Relaxed structures: I4/mcm KN3(001) on Fd-3m Si(100)

2 cells of KN3(001) on 5 of Si(100), with [1-10] along [01-3]; the film is strained by +0.2% and +0.2% in the plane and +0.2% along its normal. The learned potential PET-MAD placed the film on the substrate, for up to three pairs of terminations. DFT then relaxed up to 6 Å on each side of the interface, with the rest of the substrate held and the rest of the film rigid, and the same atoms of each slab alone.

The interface (10 H, 24 K, 72 N and 85 Si atoms), relaxed in r2SCAN+rVV10:
191
Lattice="3.8403 7.6806 0 -7.6806 3.8403 0 0 0 60.48" pbc="T T F"
H -1.918 1.659 7.703
H -5.758 5.5 7.703
H -1.918 5.5 7.703
H 1.923 5.5 7.703
H -1.918 9.34 7.703
H -5.766 3.691 8.853
H -1.926 3.691 8.853
H -5.766 7.531 8.853
H -1.926 7.531 8.853
H 1.915 7.531 8.853
Si -1.92 2.223 9.077
Si -5.761 6.063 9.077
Si -1.92 6.063 9.077
Si 1.92 6.063 9.077
Si -1.92 9.904 9.077
Si -0.001 1.895 10.368
Si -3.842 5.736 10.368
Si -0.001 5.736 10.368
Si -3.842 9.576 10.368
Si -0.001 9.576 10.368
Si -3.84 3.818 11.725
Si 0 3.818 11.725
Si -3.84 7.658 11.725
Si 0 7.658 11.725
Si -3.84 11.498 11.725
Si -5.761 3.842 13.081
Si -1.921 3.842 13.081
Si 1.92 3.842 13.081
Si -1.921 7.683 13.081
Si 1.92 7.683 13.081
Si -1.92 1.92 14.435
Si -5.76 5.76 14.435
Si -1.92 5.76 14.435
Si 1.92 5.76 14.435
Si -1.92 9.601 14.435
Si -3.84 1.92 15.793
Si 0 1.92 15.793
Si -3.84 5.76 15.793
Si 0 5.76 15.793
Si -3.84 9.601 15.793
Si 0 0 17.151
Si -3.84 3.84 17.151
Si 0 3.84 17.151
Si -3.84 7.681 17.151
Si 0 7.681 17.151
Si -5.76 3.84 18.508
Si -1.92 3.84 18.508
Si 1.92 3.84 18.508
Si -1.92 7.681 18.508
Si 1.92 7.681 18.508
Si -1.92 1.92 19.866
Si -5.76 5.76 19.866
Si -1.92 5.76 19.866
Si 1.92 5.76 19.866
Si -1.92 9.601 19.866
Si -3.84 1.92 21.224
Si 0 1.92 21.224
Si -3.84 5.76 21.224
Si 0 5.76 21.224
Si -3.84 9.601 21.224
Si 0 0 22.582
Si -3.84 3.84 22.582
Si 0 3.84 22.582
Si -3.84 7.681 22.582
Si 0 7.681 22.582
Si -5.76 3.84 23.939
Si -1.92 3.84 23.939
Si 1.92 3.84 23.939
Si -1.92 7.681 23.939
Si 1.92 7.681 23.939
Si -1.92 1.92 25.297
Si -5.76 5.76 25.297
Si -1.92 5.76 25.297
Si 1.92 5.76 25.297
Si -1.92 9.601 25.297
Si 0.007 1.844 26.616
Si 0.019 5.84 26.632
Si -3.859 1.941 26.658
Si -3.854 5.799 26.674
Si -3.83 9.555 26.706
Si 0.083 3.827 27.8
Si -3.866 3.875 28.008
Si -3.83 7.653 28.147
Si -0.009 7.741 28.063
Si 3.765 7.657 28.078
Si -1.809 3.829 29.099
Si -5.76 3.771 29.429
Si 1.841 3.965 29.404
Si -1.88 7.559 29.518
Si 1.851 7.676 29.505
Si -6.61 5.768 30.23
Si -1.323 2.068 30.535
Si -1.093 5.495 30.548
Si 1.298 5.785 30.849
Si -1.531 9.54 30.755
N -2.901 9.595 32.035
N -1.68 4.92 32.114
N -1.741 2.547 32.197
N -3.501 8.596 32.345
N -1.952 3.772 32.657
N -4.107 7.676 32.662
K 3.02 7.827 33.558
K 0.871 4.032 33.724
K -4.154 2.302 33.79
K -2.749 5.887 34.238
N -6.084 3.948 35.38
N -4.715 9.386 35.449
N -5.616 5.016 35.549
N 0.743 7.994 35.498
N -3.649 8.894 35.519
N -0.658 2.566 35.63
N 0.224 6.942 35.59
N -2.581 8.401 35.584
N -0.291 5.889 35.684
N -5.147 6.083 35.71
N -1.708 3.07 35.78
N -2.761 3.574 35.927
K 3.088 7.898 37.239
K 1.173 4.086 37.352
K -2.694 6.019 37.374
K -0.821 9.803 37.353
N -2.043 1.989 39.082
N -1.722 3.122 39.079
N -1.404 4.254 39.076
N -4.431 4.714 39.079
N -5.564 5.034 39.081
N -6.697 5.357 39.083
N 1.329 6.634 39.079
N 0.196 6.954 39.081
N -0.936 7.277 39.083
N -3.963 7.749 39.082
N -3.642 8.882 39.079
N -3.324 10.015 39.076
K 1.156 4.079 40.757
K -0.764 9.839 40.757
K -2.683 5.995 40.863
K 3.077 7.915 40.863
N -0.591 2.794 42.538
N -1.724 3.114 42.54
N -2.856 3.436 42.542
N -5.884 3.909 42.542
N -5.562 5.042 42.539
N -0.123 5.829 42.542
N -5.245 6.175 42.536
N 0.198 6.962 42.539
N 0.516 8.095 42.536
N -2.511 8.554 42.538
N -3.644 8.875 42.54
N -4.777 9.197 42.542
K -2.684 5.999 44.216
K 3.076 7.919 44.216
K 1.157 4.074 44.322
K -0.763 9.835 44.322
N -2.043 1.989 46.001
N -1.722 3.122 45.998
N -1.404 4.254 45.995
N -4.431 4.714 45.998
N -5.564 5.034 46
N -6.697 5.357 46.002
N 1.329 6.634 45.998
N 0.196 6.954 46
N -0.936 7.277 46.002
N -3.963 7.749 46.001
N -3.642 8.882 45.998
N -3.324 10.015 45.995
K 1.153 4.076 47.732
K -0.767 9.837 47.732
K -2.688 5.994 47.79
K 3.072 7.914 47.79
N -0.663 2.609 49.466
N -1.725 3.114 49.462
N -2.786 3.618 49.471
N -6.074 3.978 49.547
N -0.314 5.898 49.547
N -2.584 8.369 49.466
N -3.645 8.874 49.462
N -4.706 9.379 49.471
N -5.568 5.038 49.552
N -5.061 6.097 49.555
N 0.192 6.958 49.552
N 0.7 8.017 49.555
K 1.153 4.073 51.281
K -2.688 5.992 51.251
K 3.072 7.912 51.251
K -0.767 9.834 51.281
N -4.533 4.534 52.657
N -5.591 5.046 52.677
N -6.65 5.558 52.695
N 1.228 6.454 52.657
N 0.169 6.966 52.677
N -0.89 7.479 52.695

The strained slab of I4/mcm KN3(001) alone (24 K and 72 N atoms), relaxed in r2SCAN+rVV10:
96
Lattice="3.8403 7.6806 0 -7.6806 3.8403 0 0 0 33.6" pbc="T T F"
N -2.219 2.083 6.709
N -1.704 3.141 6.698
N -1.188 4.199 6.695
N -4.139 7.844 6.709
N -3.624 8.902 6.697
N -3.108 9.959 6.695
K 1.172 4.085 8.066
K -2.675 6.006 8.089
K 3.086 7.927 8.089
K -0.749 9.845 8.066
N -0.65 2.616 9.826
N -1.711 3.124 9.826
N -2.771 3.632 9.826
N -2.57 8.376 9.826
N -3.631 8.885 9.826
N -4.692 9.393 9.826
N -6.058 3.979 9.876
N -5.553 5.042 9.879
N -0.297 5.899 9.876
N -5.048 6.105 9.872
N 0.208 6.962 9.879
N 0.713 8.025 9.872
K -2.673 6.003 11.549
K 3.088 7.923 11.549
K 1.17 4.082 11.608
K -0.75 9.842 11.608
N -2.029 1.989 13.344
N -1.708 3.122 13.341
N -1.39 4.255 13.338
N -4.417 4.714 13.341
N -5.55 5.034 13.343
N -6.682 5.357 13.345
N 1.343 6.634 13.341
N 0.21 6.955 13.343
N -0.922 7.277 13.345
N -3.949 7.749 13.344
N -3.628 8.882 13.341
N -3.31 10.015 13.338
K 1.17 4.079 15.018
K -0.75 9.839 15.018
K -2.669 5.995 15.124
K 3.091 7.915 15.124
N -0.577 2.794 16.8
N -1.71 3.114 16.802
N -2.842 3.437 16.804
N -5.869 3.909 16.803
N -5.548 5.042 16.8
N -0.109 5.829 16.803
N -5.23 6.175 16.797
N 0.212 6.962 16.8
N 0.53 8.095 16.797
N -2.497 8.554 16.8
N -3.63 8.875 16.802
N -4.762 9.197 16.804
K -2.67 5.999 18.477
K 3.09 7.919 18.477
K 1.171 4.074 18.584
K -0.749 9.835 18.584
N -2.029 1.989 20.262
N -1.708 3.122 20.259
N -1.39 4.255 20.256
N -4.417 4.714 20.259
N -5.55 5.034 20.261
N -6.682 5.357 20.263
N 1.343 6.634 20.259
N 0.21 6.955 20.261
N -0.922 7.277 20.263
N -3.949 7.749 20.262
N -3.628 8.882 20.259
N -3.31 10.015 20.256
K 1.167 4.076 21.994
K -0.753 9.837 21.994
K -2.674 5.994 22.052
K 3.086 7.914 22.052
N -0.649 2.609 23.728
N -1.711 3.114 23.723
N -2.772 3.619 23.733
N -2.569 8.369 23.728
N -3.631 8.874 23.723
N -4.692 9.379 23.733
N -6.06 3.978 23.809
N -5.554 5.038 23.814
N -0.3 5.899 23.809
N -5.047 6.097 23.816
N 0.207 6.958 23.814
N 0.714 8.018 23.816
K 1.167 4.073 25.543
K -2.674 5.992 25.512
K 3.087 7.913 25.512
K -0.753 9.834 25.543
N -4.519 4.534 26.918
N -5.577 5.046 26.939
N 1.242 6.454 26.918
N 0.183 6.967 26.939
N -6.636 5.559 26.956
N -0.876 7.479 26.956
